Relaxed surfaces of SiF7P (P213)

Miller indices refer to the conventional cell with roughly a = 8.3 Å. A slab's termination, or an adsorbate's site, needn't be the most stable one. Unless it was free, the lattice is the bulk crystal's, which may come from another functional.

A (111) slab (84 F, 12 P and 12 Si atoms), relaxed in r2SCAN with the first 48 atoms held:
108
Lattice="11.7347 0 0 5.8673 10.1625 0 0 0 27.8102" pbc="T T F"
F 4.496 0.791 11.177
F 8.801 3.498 11.177
F 4.305 5.873 11.177
F 9.988 0.619 11.347
F 1.409 1.204 11.347
F 6.205 8.34 11.347
F 7.628 0.627 11.369
F 2.596 3.243 11.369
F 7.378 6.293 11.369
F 10.463 6.04 11.651
F 13.007 6.041 11.651
F 11.734 8.244 11.651
Si 11.735 6.775 12.18
P 5.867 3.388 12.875
F 5.881 2.025 13.67
F 4.681 4.057 13.67
F 7.04 4.08 13.67
F 11.735 6.775 13.739
F 2.934 1.59 13.886
F 8.891 1.746 13.886
F 11.444 1.751 13.89
F 10.173 3.954 13.89
F 5.777 6.827 13.886
F 14.959 6.833 13.89
F 16.231 9.036 13.89
F 7.529 9.538 13.89
F 10.073 9.538 13.89
F 13.259 4.252 14.222
F 8.787 6.716 14.222
F 13.158 9.357 14.222
Si 2.934 0.12 14.406
Si 10.164 2.481 14.406
Si 4.504 7.562 14.406
P 13.508 4.411 15.771
P 8.801 6.421 15.771
P 12.895 9.493 15.771
F 2.934 0.11 15.967
F 10.172 2.486 15.967
F 4.496 7.566 15.967
F 12.072 4.953 16.137
F 9.988 7.394 16.137
F 13.144 7.979 16.137
F 13.245 2.905 16.16
F 7.628 7.402 16.16
F 14.331 10.018 16.16
F 4.595 2.653 16.441
F 7.14 2.653 16.441
F 5.867 4.856 16.441
F 11.982 1.447 6.849
F 6.997 9.225 6.849
F 16.225 9.653 6.849
Si 0 0 7.378
P 11.735 6.775 8.094
F 0 0 8.938
F 11.728 5.411 8.886
F 10.557 7.462 8.886
F 12.919 7.451 8.886
F 3.212 0.11 9.084
F 5.753 0.087 9.06
F 4.497 2.306 9.129
F 7.489 2.741 9.129
F 10.033 2.727 9.084
F 8.783 4.938 9.06
F 3.067 5.137 9.06
F 5.616 5.115 9.129
F 4.357 7.326 9.084
F 13.106 2.614 9.454
F 7.445 7.668 9.454
F 14.653 10.043 9.454
Si 4.496 0.825 9.616
Si 8.772 3.481 9.616
Si 4.334 5.856 9.616
P 12.885 2.723 11.008
P 7.65 7.805 11.008
P 14.669 9.797 11.008
Si 5.867 3.388 16.97
P 0 0 17.956
F 5.867 3.388 18.53
F 4.373 0.564 18.608
F 9.06 3.505 18.608
F 11.61 3.46 18.613
F 4.169 6.093 18.608
F 14.668 8.324 18.613
F 8.926 8.54 18.613
F 10.357 5.687 18.729
F 13.366 6.126 18.729
F 11.481 8.512 18.729
F 1.179 0.686 18.751
F 10.551 0.678 18.751
F 5.872 8.799 18.751
F 7.388 0.875 18.979
F 2.931 3.326 18.979
F 7.283 5.961 18.979
Si 10.347 4.188 19.17
Si 14.668 6.867 19.17
Si 10.188 9.27 19.17
P 7.718 1.137 20.5
P 2.993 2.911 20.5
P 6.892 6.115 20.5
F 10.345 4.106 20.726
F 14.742 6.906 20.726
F 10.118 9.314 20.726
F 6.263 1.556 20.941
F 4.084 3.96 20.941
F 7.255 4.646 20.941
F 13.47 3.736 20.974
F 8.235 6.792 20.974
F 13.499 9.797 20.974

A (210) slab (84 F, 12 P and 12 Si atoms), relaxed in r2SCAN:
108
Lattice="8.2977 0 0 0 18.5541 0 0 0 24.5432" pbc="T T F"
F 3.936 17.308 6.841
F 1.984 3.492 6.881
F 0.418 8.098 6.939
F 2.243 12.868 6.978
F 3.985 11.42 7.642
F 6.226 6.477 7.688
F 2.022 15.856 7.678
F 0.084 2.049 7.774
F 8.089 11.212 7.947
F 4.473 1.852 7.95
Si 2.979 17.033 8.039
Si 1.071 3.211 8.112
P 1.37 7.604 8.088
P 3.017 12.481 8.288
F 4.031 13.696 8.286
F 2.13 18.315 8.327
F 0.233 4.493 8.428
F 4.442 4.874 8.524
F 1.947 9.022 8.478
F 7.893 14.232 8.569
F 6.024 0.268 8.745
F 6.326 9.519 8.665
P 6.918 15.456 8.773
Si 5.347 6.088 8.914
Si 7.168 10.751 9.119
P 5.404 1.641 9.204
F 0.283 7.521 9.226
F 1.942 2.83 9.347
F 4.441 7.29 9.326
F 3.815 16.681 9.309
F 7.986 16.446 9.384
F 6.221 11.922 9.526
F 6.248 5.685 10.123
F 6.301 14.977 10.143
F 4.303 1.044 10.164
F 8.055 10.341 10.338
F 0.213 0.742 10.632
F 4.015 10.019 10.606
F 2.262 5.483 10.699
F 1.977 14.738 10.656
F 3.918 3.961 11.416
F 2.165 8.445 11.391
F 0.159 13.137 11.437
F 8.071 3.706 11.503
F 6.112 17.634 11.472
P 1.254 0.155 11.661
F 4.411 12.966 11.664
Si 3.065 9.655 11.789
Si 1.074 14.33 11.862
F 1.893 1.532 12.087
P 2.916 5.001 12.052
F 2.169 10.889 12.128
F 3.947 6.187 12.195
F 8.096 6.801 12.349
F 0.177 15.542 12.266
F 4.326 16 12.277
F 6.318 2.099 12.415
P 7.065 7.987 12.492
F 6.042 11.456 12.456
Si 5.223 17.212 12.681
Si 7.214 3.332 12.754
F 0.262 0.022 12.879
P 5.403 12.833 12.882
F 3.922 9.282 13.04
F 8.067 9.027 13.127
F 1.964 13.908 13.071
F 4.308 18.405 13.106
F 6.314 4.543 13.152
F 6.411 7.505 13.844
F 8.164 2.969 13.937
F 4.362 12.246 13.912
F 6.126 16.804 13.887
F 3.906 2.647 14.205
F 2.099 7.302 14.42
F 0.154 11.944 14.379
F 2.152 16.565 14.4
F 2.072 1.066 15.018
F 0.292 5.698 15.217
F 6.091 10.158 15.196
F 7.963 14.861 15.234
F 3.837 15.096 15.16
F 4.431 5.467 15.317
P 1.255 11.347 15.339
Si 3.019 2.237 15.424
Si 1.198 6.9 15.629
F 1.875 12.72 15.798
P 2.769 16.086 15.77
F 2.177 3.469 15.878
F 0.293 8.114 16.02
F 3.744 17.31 15.974
F 6.095 3.966 16.065
F 4.382 8.495 16.115
F 6.279 13.227 16.217
P 7.166 0.507 16.255
F 8.18 17.846 16.258
Si 5.22 9.777 16.431
P 5.519 5.384 16.455
Si 7.127 14.509 16.504
F 3.94 1.776 16.596
F 0.324 11.136 16.593
F 4.233 10.939 16.769
F 8.134 1.568 16.902
F 2.077 6.511 16.855
F 6.171 15.686 16.865
F 6.392 0.12 17.565
F 4.567 4.89 17.605
F 6.133 9.496 17.662
F 8.085 14.234 17.703

A (111) slab (84 F, 12 P and 12 Si atoms), relaxed in r2SCAN with the first 52 atoms held:
108
Lattice="11.7347 0 0 5.8673 10.1625 0 0 0 27.9447" pbc="T T F"
F 1.173 0.693 11.435
F 10.548 0.669 11.435
F 5.881 8.8 11.435
F 5.867 3.388 11.503
F 4.305 0.567 11.654
F 9.091 3.445 11.654
F 11.645 3.44 11.651
F 10.363 5.648 11.655
F 4.206 6.151 11.654
F 13.396 6.151 11.655
F 14.668 8.365 11.651
F 8.891 8.521 11.651
F 11.444 8.526 11.655
F 7.392 0.864 11.986
F 2.92 3.329 11.986
F 7.29 5.969 11.986
Si 10.372 4.174 12.17
Si 14.668 6.895 12.17
Si 10.164 9.256 12.17
P 7.641 1.024 13.535
P 2.934 3.034 13.535
P 7.028 6.105 13.535
F 10.363 4.179 13.732
F 14.669 6.885 13.732
F 10.172 9.261 13.732
F 6.205 1.565 13.902
F 4.12 4.006 13.902
F 13.495 4.014 13.924
F 7.277 4.591 13.902
F 8.463 6.631 13.924
F 13.245 9.68 13.924
F 11.734 1.469 14.206
F 7.14 9.428 14.206
F 16.33 9.428 14.206
Si 0 0 14.735
P 11.735 6.775 15.43
F 11.748 5.413 16.225
F 10.548 7.444 16.225
F 12.908 7.468 16.225
F 0 0 16.294
F 3.224 0.058 16.445
F 5.777 0.052 16.441
F 4.496 2.261 16.445
F 7.529 2.763 16.445
F 10.073 2.763 16.445
F 8.801 4.977 16.441
F 3.024 5.133 16.441
F 5.577 5.138 16.445
F 4.305 7.342 16.445
F 13.158 2.582 16.777
F 7.392 7.639 16.777
F 14.655 10.104 16.777
F 11.313 1.726 6.82
F 16.318 8.934 6.82
F 7.573 9.665 6.82
F 2.953 1.729 6.905
F 8.76 1.693 6.905
F 9.999 3.908 6.934
F 5.888 6.74 6.905
F 15.085 6.705 6.934
F 10.12 9.711 6.934
F 13.176 4.341 7.216
F 8.906 6.744 7.216
F 13.122 9.24 7.216
Si 2.941 0.253 7.405
Si 10.045 2.42 7.405
Si 4.616 7.489 7.405
P 13.404 4.422 8.768
P 8.862 6.506 8.768
P 12.938 9.397 8.768
F 2.878 0.217 8.966
F 10.108 2.384 8.966
F 4.616 7.562 8.966
F 13.093 2.908 9.091
F 11.977 4.989 9.137
F 7.707 7.532 9.091
F 10.067 7.459 9.137
F 13.161 7.878 9.137
F 14.404 9.885 9.091
F 4.595 2.659 9.405
F 7.134 2.65 9.405
F 5.872 4.853 9.405
Si 5.867 3.388 9.945
P 0 0 10.638
Si 4.505 0.788 16.963
Si 8.8 3.507 16.963
Si 4.297 5.867 16.963
P 12.86 2.757 18.314
P 7.692 7.809 18.314
P 14.652 9.759 18.314
F 4.5 0.791 18.524
F 8.8 3.502 18.524
F 4.302 5.87 18.524
F 9.981 0.534 18.728
F 7.623 0.58 18.727
F 1.339 1.252 18.728
F 2.558 3.27 18.727
F 7.42 6.312 18.727
F 6.282 8.377 18.728
F 10.486 5.997 19.021
F 13.032 6.082 19.021
F 11.686 8.245 19.021
Si 11.735 6.775 19.545
P 5.867 3.388 20.211
F 6.677 2.289 20.994
F 4.511 3.236 20.994
F 6.414 4.638 20.994
F 11.735 6.775 21.102

A (211) slab (84 F, 12 P and 12 Si atoms), relaxed in r2SCAN with the first 42 atoms held:
108
Lattice="11.7347 0 0 0 14.372 0 0 0 24.9397" pbc="T T F"
F 8.801 1.394 10.513
F 2.596 1.09 10.609
F 5.867 8.42 10.634
F 9.091 8.424 10.795
F 11.645 8.42 10.79
F 2.92 8.204 11.069
F 4.305 3.634 11.305
Si 10.372 8.94 11.524
F 10.363 10.502 11.53
F 7.378 3.965 11.626
F 1.661 10.975 11.697
F 4.206 10.975 11.697
F 1.272 3.634 11.807
F 10.463 3.633 11.807
P 7.641 5.515 11.761
F 7.29 10.694 11.949
P 5.867 0.724 12.077
F 6.205 5.903 12.287
P 2.934 7.409 12.431
Si 2.934 11.505 12.431
F 2.934 13.064 12.431
F 5.881 13.547 12.373
F 0 5.711 12.542
F 8.891 13.211 12.483
F 11.444 13.215 12.489
Si 0 4.149 12.551
F 10.363 8.424 12.998
F 4.681 1.09 13.05
F 7.04 1.112 13.058
F 1.761 8.204 13.124
F 4.12 8.204 13.101
F 10.173 0.92 13.223
Si 10.164 13.731 13.218
F 7.277 8.756 13.296
P 7.028 10.305 13.455
F 1.524 1.09 13.635
F 2.934 10.975 13.9
F 0 3.63 14.021
F 8.463 10.671 13.997
F 3.224 3.634 14.182
F 5.777 3.63 14.177
F 8.787 3.414 14.457
F 1.575 10.511 6.837
F 5.844 13.115 7.408
F 3.311 12.979 7.469
F 8.889 12.723 7.688
F 4.474 0.806 8.028
Si 4.565 13.625 8.138
F 1.31 8.595 8.188
F 7.502 1.328 8.322
F 10.047 1.36 8.295
F 7.063 8.331 8.377
P 1.603 10.134 8.362
F 4.522 8.444 8.458
F 1.388 1.104 8.578
P 0.071 5.473 8.661
F 0.124 10.576 8.702
Si 8.775 1.885 9.031
F 8.763 3.444 8.982
F 11.73 3.942 9.035
F 5.597 3.536 9.113
F 3.051 3.618 9.07
F 5.901 10.471 9.107
P 8.863 12.115 9.138
Si 5.841 8.909 9.152
F 10.587 5.944 9.545
F 4.605 13.217 9.645
F 1.208 5.862 9.683
F 7.708 13.023 9.714
F 10.066 12.958 9.718
Si 4.329 4.108 9.818
F 4.374 5.67 9.777
F 1.441 13.527 9.899
P 1.161 0.699 10.079
F 7.398 5.882 10.25
F 10.166 13.212 14.689
Si 4.505 4.15 14.915
F 4.491 5.712 14.912
F 10.034 6.188 15.037
P 1.808 0.744 15.145
F 7.495 6.183 15.084
F 1.491 13.571 15.05
F 4.516 13.238 15.156
F 1.434 5.938 15.278
F 7.054 13.09 15.339
P 0.05 10.245 15.617
F 0.407 1.182 15.716
P 8.806 2.573 15.79
Si 8.776 6.729 15.79
F 8.775 8.288 15.765
F 3.142 8.543 15.819
F 5.857 0.888 15.924
F 0.049 8.712 16.002
Si 5.764 13.701 15.972
F 5.661 8.323 16.182
F 4.502 3.638 16.386
F 10.003 3.33 16.481
F 7.647 3.35 16.523
F 4.547 10.582 16.461
F 1.237 10.68 16.56
F 10.61 10.687 16.561
F 1.441 4.073 16.727
Si 4.357 9.044 16.657
P 1.063 5.603 16.775
F 8.803 6.239 17.27
F 2.409 6.109 17.423
F 5.636 13.243 17.455
F 4.117 8.74 18.166

A (221) slab (112 F, 16 P and 16 Si atoms), relaxed in r2SCAN with the first 60 atoms held:
144
Lattice="11.7347 0 0 5.8673 17.602 0 0 0 26.4456" pbc="T T F"
F 4.305 4.142 11.008
F 4.595 13.363 11.052
F 7.14 13.363 11.052
F 7.392 4.519 11.247
F 11.748 2.226 11.322
P 7.028 9.983 11.311
F 14.669 10.787 11.288
Si 5.867 14.214 11.362
F 8.463 10.595 11.542
F 8.801 1.866 11.649
F 3.024 2.016 11.606
F 5.577 2.022 11.609
Si 4.297 2.864 11.906
F 10.363 8.183 12.024
P 2.934 7.028 12.147
F 7.277 8.626 12.076
F 4.12 8.063 12.235
F 13.495 8.077 12.254
F 13.396 17.339 12.255
F 15.94 17.338 12.254
F 10.363 16.855 12.392
Si 8.801 0.593 12.549
F 7.29 17.254 12.623
P 7.641 5.094 12.694
F 6.205 5.714 12.899
F 5.867 14.638 12.862
P 11.735 11.144 12.952
F 9.091 14.735 12.991
F 11.645 14.728 12.989
F 11.734 5.704 13.218
F 14.655 14.713 13.342
Si 10.372 15.577 13.289
F 4.305 3.294 13.407
F 7.378 3.75 13.478
F 10.548 12.004 13.535
F 12.908 12.027 13.529
F 1.272 3.585 13.818
F 10.463 3.584 13.818
F 4.305 11.965 13.774
F 7.392 12.342 14.013
P 1.16 0.204 14.077
F 8.801 1.008 14.054
Si 11.735 4.435 14.128
F 11.748 10.049 14.088
F 2.596 0.816 14.308
F 8.801 9.689 14.415
F 5.577 9.845 14.374
F 14.759 9.839 14.372
Si 4.297 10.687 14.672
F 10.363 16.006 14.79
F 7.277 16.449 14.842
P 14.668 14.851 14.913
F 7.529 7.56 15.021
F 10.073 7.559 15.02
F 13.495 15.9 15.02
F 15.855 15.886 15.001
F 4.496 7.076 15.158
Si 8.801 8.416 15.314
F 13.158 7.475 15.389
P 7.641 12.917 15.46
F 10.99 1.359 6.987
F 6.664 1.493 7.203
F 15.082 17.143 7.255
P 5.833 13.037 7.443
F 5.806 16.575 7.521
F 6.001 7.633 7.66
F 8.894 16.771 7.695
Si 10.59 0.071 7.767
F 4.663 13.917 8.026
F 7.026 13.906 7.995
F 4.552 5.619 8.227
F 7.084 5.418 8.28
F 10.116 13.94 8.283
F 8.497 2.41 8.38
F 13.328 14.444 8.458
P 6.982 2.04 8.642
Si 5.877 6.369 8.565
F 5.844 11.949 8.584
F 8.918 11.756 8.792
F 11.465 11.843 8.806
F 14.638 11.606 8.86
Si 10.161 12.634 9.136
F 1.81 0.526 9.2
P 8.823 17.037 9.239
F 4.169 0.446 9.321
F 10.484 0.379 9.295
F 7.254 0.646 9.332
F 4.148 9.477 9.471
F 13.337 9.518 9.527
F 10.372 9.077 9.64
Si 14.628 10.353 9.789
F 7.284 9.434 9.859
P 13.5 14.938 9.94
F 5.881 6.79 10.067
F 12.042 15.519 10.117
P 11.745 3.313 10.18
F 9.091 6.948 10.195
F 11.632 6.928 10.189
Si 10.371 7.786 10.514
F 5.869 15.483 10.452
F 2.919 6.884 10.58
F 13.232 13.552 10.645
F 10.551 4.178 10.745
F 10.153 13.01 10.651
F 12.913 4.2 10.764
F 11.736 4.848 15.632
F 3.171 4.962 15.634
F 5.72 4.896 15.696
F 6.204 13.526 15.674
F 11.792 13.594 15.929
Si 4.46 5.765 16.003
P 5.84 1.417 16.07
F 8.784 4.96 16.053
F 4.296 11.113 16.171
F 7.398 11.576 16.251
F 10.129 2.152 16.51
F 7.054 2.248 16.648
F 12.998 11.448 16.571
F 4.692 2.286 16.721
F 1.585 2.472 16.684
P 12.823 8.081 16.806
F 8.804 8.836 16.815
F 10.461 11.584 16.756
Si 11.794 12.383 16.913
F 14.259 8.655 17.113
F 8.854 17.323 17.104
F 14.814 17.57 17.117
F 5.859 0.275 17.153
F 4.434 6.119 17.52
F 11.42 0.269 17.63
Si 10.038 0.996 17.555
P 8.793 4.986 17.63
F 12.974 6.746 17.629
F 9.969 15.109 17.734
F 7.573 5.97 17.812
F 9.932 6.064 17.798
F 7.447 15.332 17.863
P 1.827 3.183 18.07
Si 8.797 16.091 18.058
F 11.938 12.883 18.381
F 12.036 3.334 18.467
F 2.112 1.887 18.918
F 9.664 1.56 18.958
F 8.92 16.564 19.538
